Relaxed surfaces of Al2SbBi (P-4m2)

Miller indices refer to the conventional cell with roughly a = 4.4 Å, c = 6.2 Å. A slab's termination, or an adsorbate's site, needn't be the most stable one. Unless it was free, the lattice is the bulk crystal's, which may come from another functional.

A (112) slab with N added as an adsorbate (Al8Bi4NSb4, net moment 1 μB), relaxed in RPBE with the first 8 atoms held:
17
Lattice="6.3777 0 0 0 9.0281 0 0 0 21.2964" pbc="T T F"
Bi 3.244 2.297 5.65
Sb 3.2 6.741 5.785
Al 1.906 4.529 6.648
Al 1.983 9.019 6.601
Al 4.561 2.313 8.139
Al 4.593 6.732 8.124
Bi 6.199 0.016 8.325
Sb 6.198 4.514 8.367
Sb 3.106 2.313 10.451
Bi 2.961 6.848 10.519
Al 1.343 0.22 10.684
Al 1.416 4.492 10.66
N 0.075 0.697 11.925
Al 5.35 2.185 12.012
Al 4.979 6.466 12.419
Bi 0.175 4.353 13.205
Sb 5.579 8.853 13.622
